Relaxed crystal structures

Ti2RuOs3Ge2 (Pn-3m), relaxed in r2SCAN:
{"group": "Pn-3m", "origin": 2, "cell": {"a": 6.074}, "sites": [["Ru", "2a", 0.25, 0.25, 0.25], ["Ge", "4b", 0, 0, 0], ["Ti", "4c", 0.5, 0.5, 0.5], ["Os", "6d", 0.25, 0.75, 0.75]]}

Ti2RuOs3Ge2 (Cmmm), relaxed in r2SCAN:
{"group": "Cmmm", "cell": {"a": 8.516, "b": 8.521, "c": 3.094}, "sites": [["Ru", "2a", 0, 0, 0], ["Os", "2b", 0.5, 0, 0], ["Os", "4e", 0.25, 0.25, 0], ["Ti", "4h", 0.2488, 0, 0.5], ["Ge", "4j", 0, 0.2494, 0.5]]}

Ti2RuOs4Ge3 (R-3m), relaxed in r2SCAN:
{"group": "R-3m", "cell": {"a": 4.294, "c": 26.281}, "sites": [["Ru", "3a", 0, 0, 0], ["Ti", "6c", 0, 0, 0.0989], ["Os", "6c", 0, 0, 0.1996], ["Ge", "6c", 0, 0, 0.2981], ["Os", "6c", 0, 0, 0.3984], ["Ge", "3b", 0, 0, 0.5]]}

Ti6Ru2Os7Ge5 (R3m), relaxed in r2SCAN:
{"group": "R3m", "cell": {"a": 4.305, "c": 52.932}, "sites": [["Ge", "3a", 0, 0, 0], ["Ti", "3a", 0, 0, 0.0509], ["Ti", "3a", 0, 0, 0.1022], ["Os", "3a", 0, 0, 0.1517], ["Ge", "3a", 0, 0, 0.2013], ["Os", "3a", 0, 0, 0.2507], ["Ti", "3a", 0, 0, 0.3006], ["Os", "3a", 0, 0, 0.3509], ["Ge", "3a", 0, 0, 0.4023], ["Os", "3a", 0, 0, 0.4527], ["Ti", "3a", 0, 0, 0.502], ["Ru", "3a", 0, 0, 0.5511], ["Ge", "3a", 0, 0, 0.6004], ["Os", "3a", 0, 0, 0.6498], ["Ti", "3a", 0, 0, 0.7], ["Os", "3a", 0, 0, 0.7514], ["Ge", "3a", 0, 0, 0.8019], ["Ru", "3a", 0, 0, 0.8514], ["Ti", "3a", 0, 0, 0.9007], ["Os", "3a", 0, 0, 0.9504]]}

Nb2RuIrGe2 (Pmc21), relaxed in r2SCAN:
{"group": "Pmc2_1", "cell": {"a": 3.931, "b": 7.373, "c": 6.426}, "sites": [["Nb", "2a", 0, 0.4344, 0.024], ["Ru", "2a", 0, 0.8097, 0.1416], ["Ge", "2a", 0, 0.8746, 0.7624], ["Nb", "2b", 0.5, 0.0643, 0.9777], ["Ir", "2b", 0.5, 0.6868, 0.8512], ["Ge", "2b", 0.5, 0.6332, 0.2384]]}

Nb2ReRu3Ge2 (Pn-3m), relaxed in r2SCAN:
{"group": "Pn-3m", "origin": 2, "cell": {"a": 6.183}, "sites": [["Re", "2a", 0.25, 0.25, 0.25], ["Ge", "4b", 0, 0, 0], ["Nb", "4c", 0.5, 0.5, 0.5], ["Ru", "6d", 0.25, 0.75, 0.75]]}

Ti2ReRu3Ge2 (Pn-3m), relaxed in r2SCAN:
{"group": "Pn-3m", "origin": 2, "cell": {"a": 6.069}, "sites": [["Re", "2a", 0.25, 0.25, 0.25], ["Ge", "4b", 0, 0, 0], ["Ti", "4c", 0.5, 0.5, 0.5], ["Ru", "6d", 0.25, 0.75, 0.75]]}

Nb3RuOs2Ge3 (Ima2), relaxed in r2SCAN:
{"group": "Ima2", "cell": {"a": 7.508, "b": 11.23, "c": 6.62}, "sites": [["Nb", "4b", 0.25, 0.195, 0.0817], ["Nb", "4b", 0.25, 0.5016, 0.1845], ["Nb", "4b", 0.25, 0.7594, 0.025], ["Os", "8c", 0.0438, 0.3781, 0.9051], ["Ru", "4a", 0, 0, 0.033], ["Ge", "8c", 0.0067, 0.1653, 0.7796], ["Ge", "4b", 0.25, 0.9547, 0.2676]]}

Nb3Re2RuGe3 (Ima2), relaxed in r2SCAN:
{"group": "Ima2", "cell": {"a": 7.436, "b": 11.323, "c": 6.708}, "sites": [["Nb", "4b", 0.25, 0.197, 0.042], ["Nb", "4b", 0.25, 0.5013, 0.1401], ["Nb", "4b", 0.25, 0.7586, -0.0114], ["Re", "8c", 0.0464, 0.3797, 0.8669], ["Ru", "4a", 0, 0, -0.0082], ["Ge", "8c", 0.0073, 0.1651, 0.7412], ["Ge", "4b", 0.25, 0.956, 0.2223]]}

Nb7Re3Ru2Ge6 (P1), relaxed in r2SCAN:
{"group": "P1", "cell": {"a": 7.117, "b": 7.64, "c": 6.803, "alpha": 63.96, "beta": 90, "gamma": 62.25}, "sites": [["Nb", "1a", 0.053, 0.394, 0.845], ["Nb", "1a", 0.9691, 0.5654, 0.274], ["Nb", "1a", 0.7678, -0.0324, 0.6596], ["Nb", "1a", 0.268, 0.9695, 0.6599], ["Nb", "1a", 0.4907, 0.522, 0.274], ["Nb", "1a", 0.5526, 0.3965, 0.8406], ["Nb", "1a", 0.6334, 0.7249, 0.5044], ["Re", "1a", 0.3427, 0.2214, 0.2628], ["Re", "1a", 0.9336, 0.2186, 0.2638], ["Re", "1a", 0.1388, 0.7254, 0.506], ["Ru", "1a", -0.0231, -0.0336, 1.0042], ["Ru", "1a", 0.5506, -0.0258, 0.9976], ["Ge", "1a", 0.8569, 0.2917, 0.6019], ["Ge", "1a", 0.1793, 0.6385, 0.9303], ["Ge", "1a", 0.684, 0.6395, 0.9353], ["Ge", "1a", 0.3517, 0.2982, 0.5989], ["Ge", "1a", 0.2703, 0.9538, 0.1929], ["Ge", "1a", 0.7382, 0.024, 0.252]]}
